Relaxed structures from a DFT study of atomic O adsorbed on hydroxylated bixbyite Y2O3(111), with 3.1 bridging OH per nm²

They can include metastable forms and reference structures, such as a clean host or a free molecule. Learned potentials proposed many of the starting structures, and made any amorphous part.

A slab (H12O79Y48), relaxed in r2SCAN+rVV10 with the first 49 atoms held:
139
Lattice="14.9658 0 0 -7.4829 12.9608 0 0 0 28" pbc="T T F"
H -1.825 3.313 5.002
H 5.525 9.718 5.001
H -3.696 12.884 5
H 0.259 6.599 5.153
H -1.896 9.438 5.152
H 1.629 9.884 5.155
O -1.912 3.443 5.949
O 5.454 9.578 5.948
O -3.539 12.895 5.947
O 0.044 6.606 6.089
O -1.782 9.615 6.089
O 1.737 9.692 6.09
O 3.625 6.319 6.573
O -3.821 6.657 6.573
O 0.195 12.936 6.573
O 10.947 0.073 6.771
O 9.253 3.142 6.771
O 2.075 3.438 6.77
O 5.58 3.372 6.772
O 7.615 6.438 6.772
O 9.425 9.44 6.77
Y -1.958 5.545 7.085
Y 3.656 8.487 7.086
Y -1.699 11.879 7.085
Y 3.739 2.058 7.239
Y 7.326 2.067 7.162
Y 11.31 2.204 7.24
Y 9.509 5.306 7.162
Y 5.612 5.577 7.162
Y 7.397 8.688 7.24
Y 1.765 5.472 7.426
Y -0.001 8.637 7.362
Y -3.624 8.691 7.426
Y 1.857 11.748 7.427
Y 0.221 2.395 7.503
Y -5.519 11.567 7.505
Y 5.295 11.95 7.504
O 1.839 0.818 7.775
O 13.335 1.179 7.775
O 7.274 10.954 7.776
O 5.481 0.798 8.087
O 11.531 4.343 8.086
O -0.264 4.528 8.118
O 5.435 7.81 8.087
O 3.69 10.464 8.118
O -3.429 10.92 8.118
O -1.657 7.545 8.301
O 1.773 7.75 8.301
O -0.12 10.617 8.302
O 7.567 2.321 9.303
O 5.697 5.237 9.305
O 9.176 5.396 9.308
O 11.03 1.934 9.473
O 3.637 2.438 9.48
O 7.781 8.58 9.477
O 2.036 5.156 9.646
O -4.032 8.603 9.639
O 1.999 12.156 9.636
O 0.232 2.15 9.736
O -5.726 11.673 9.74
O 5.506 12.079 9.733
Y 2.1 0.939 10.114
Y 13.096 1.342 10.11
Y 7.253 10.66 10.117
Y 5.615 1.341 10.189
Y 10.998 4.197 10.192
Y 5.833 7.419 10.188
Y -0.003 4.327 10.337
Y -3.735 10.78 10.347
Y 3.737 10.8 10.326
Y 7.478 4.318 10.36
Y 9.134 1.226 10.471
Y 3.967 4.438 10.49
Y 1.87 7.284 10.538
Y 9.34 7.293 10.485
Y -2.104 7.679 10.486
Y 0.244 10.954 10.521
O 1.975 9.513 10.899
O -1.72 9.877 10.914
O 4.029 0.007 11.017
O 12.931 3.466 11.003
O -0.246 6.497 10.951
O 5.485 9.459 11.005
O 7.193 0.079 11.171
O 11.329 6.207 11.202
O 3.947 6.691 11.182
O 5.78 3.229 11.393
O 9.278 3.399 11.386
O 7.373 6.324 11.39
O 13.187 0.856 12.345
O 7.619 10.972 12.349
O 1.648 1.091 12.354
O 0.277 4.098 12.537
O 3.753 11.124 12.538
O 9.548 0.843 12.565
O 3.426 4.275 12.591
O 9.443 7.809 12.574
O -4.014 10.631 12.578
O 1.666 7.439 12.816
O 0.251 10.724 12.813
O -1.946 7.792 12.884
Y 2.167 9.627 13.137
Y -1.759 3.147 13.21
Y -0.166 6.217 13.232
Y 5.616 9.855 13.214
Y -1.858 10.102 13.168
Y -3.875 12.891 13.225
Y 7.482 12.941 13.289
Y 3.648 6.426 13.413
Y 0.115 12.947 13.416
Y 9.354 3.035 13.537
Y 5.441 3.323 13.545
Y 11.117 6.501 13.492
Y 7.603 6.569 13.546
Y 11.318 0.144 13.574
Y 1.945 3.063 13.575
Y 9.177 9.682 13.596
O -2.092 5.184 13.828
O 7.348 2.204 13.918
O 9.334 5.229 13.932
O 5.687 5.488 13.931
O 4.005 8.563 13.87
O -1.922 12.186 13.87
O 3.807 1.957 14.103
O 11.355 2.309 14.096
O -1.208 8.137 14.141
O 7.251 8.662 14.08
O -0.048 2.017 14.567
O 5.74 11.896 14.562
O -5.7 11.966 14.567
O 1.806 5.232 14.677
O 2.014 12.078 14.729
O -4.224 8.445 14.81
H -0.284 2.023 15.498
H 5.841 11.688 15.494
H -5.589 12.157 15.502
H 1.736 5.367 15.626
H -3.782 8.554 15.654
H 1.942 11.939 15.676

A slab (H12O79Y48), relaxed in r2SCAN+rVV10 with the first 49 atoms held:
139
Lattice="14.9658 0 0 -7.4829 12.9608 0 0 0 28" pbc="T T F"
H -1.825 3.313 5.002
H 5.525 9.718 5.001
H -3.696 12.884 5
H 0.259 6.599 5.153
H -1.896 9.438 5.152
H 1.629 9.884 5.155
O -1.912 3.443 5.949
O 5.454 9.578 5.948
O -3.539 12.895 5.947
O 0.044 6.606 6.089
O -1.782 9.615 6.089
O 1.737 9.692 6.09
O 3.625 6.319 6.573
O -3.821 6.657 6.573
O 0.195 12.936 6.573
O 10.947 0.073 6.771
O 9.253 3.142 6.771
O 2.075 3.438 6.77
O 5.58 3.372 6.772
O 7.615 6.438 6.772
O 9.425 9.44 6.77
Y -1.958 5.545 7.085
Y 3.656 8.487 7.086
Y -1.699 11.879 7.085
Y 3.739 2.058 7.239
Y 7.326 2.067 7.162
Y 11.31 2.204 7.24
Y 9.509 5.306 7.162
Y 5.612 5.577 7.162
Y 7.397 8.688 7.24
Y 1.765 5.472 7.426
Y -0.001 8.637 7.362
Y -3.624 8.691 7.426
Y 1.857 11.748 7.427
Y 0.221 2.395 7.503
Y -5.519 11.567 7.505
Y 5.295 11.95 7.504
O 1.839 0.818 7.775
O 13.335 1.179 7.775
O 7.274 10.954 7.776
O 5.481 0.798 8.087
O 11.531 4.343 8.086
O -0.264 4.528 8.118
O 5.435 7.81 8.087
O 3.69 10.464 8.118
O -3.429 10.92 8.118
O -1.657 7.545 8.301
O 1.773 7.75 8.301
O -0.12 10.617 8.302
O 7.571 2.314 9.309
O 5.707 5.239 9.303
O 9.171 5.398 9.309
O 11.026 1.931 9.479
O 3.642 2.433 9.47
O 7.784 8.581 9.472
O 2.034 5.145 9.638
O -4.04 8.608 9.644
O 1.993 12.15 9.644
O 0.23 2.149 9.736
O -5.728 11.687 9.733
O 5.505 12.093 9.729
Y 2.103 0.945 10.108
Y 13.092 1.347 10.112
Y 7.256 10.671 10.096
Y 5.621 1.337 10.188
Y 10.989 4.192 10.188
Y 5.817 7.434 10.202
Y 0.007 4.322 10.326
Y -3.738 10.792 10.322
Y 3.743 10.798 10.329
Y 7.479 4.321 10.358
Y 9.131 1.216 10.487
Y 3.972 4.434 10.465
Y 1.882 7.291 10.544
Y 9.334 7.298 10.485
Y -2.112 7.687 10.532
Y 0.235 10.932 10.532
O -0.226 6.494 10.914
O 1.975 9.512 10.906
O -1.748 9.909 10.91
O 4.028 0.02 11.009
O 12.93 3.479 11.011
O 5.524 9.502 10.972
O 7.19 0.056 11.19
O 11.308 6.193 11.19
O 3.922 6.641 11.152
O 5.784 3.224 11.393
O 9.271 3.397 11.392
O 7.373 6.337 11.394
O 1.647 1.107 12.349
O 13.186 0.878 12.355
O 7.613 11 12.36
O 0.272 4.133 12.544
O -4.045 10.655 12.532
O 3.782 11.159 12.537
O 9.533 0.84 12.585
O 3.422 4.258 12.571
O 9.461 7.846 12.585
O 1.631 7.442 12.92
O -1.858 7.81 12.852
O 0.214 10.637 12.856
Y -0.237 6.255 13.14
O 4.183 8.398 13.094
Y -1.964 10.018 13.141
Y -1.766 3.169 13.217
Y 2.182 9.666 13.157
Y 5.696 9.957 13.211
Y -3.861 12.896 13.213
Y 0.005 0.025 13.296
Y 3.612 6.289 13.438
Y -3.762 6.58 13.423
Y 0.095 12.905 13.427
Y 9.348 3.063 13.543
Y 5.46 3.3 13.546
Y 7.609 6.588 13.542
Y 11.312 0.163 13.582
Y 1.944 3.057 13.581
Y 9.189 9.726 13.583
O 7.35 2.184 13.931
O -2.086 5.205 13.878
O 9.357 5.278 13.92
O 5.687 5.471 13.939
O -1.94 12.144 13.87
O 3.813 1.956 14.095
O 11.347 2.334 14.094
O 7.276 8.699 14.102
O 3.907 8.833 14.498
O -0.048 2.043 14.57
O -5.692 11.991 14.562
O 5.763 11.968 14.586
O -3.927 8.711 14.71
O 2.012 12.02 14.703
O 1.957 5.118 14.761
H -0.284 2.049 15.502
H 5.834 11.726 15.513
H -5.57 12.184 15.496
H 1.956 11.838 15.644
H 1.854 5.267 15.703
H -3.771 8.719 15.658
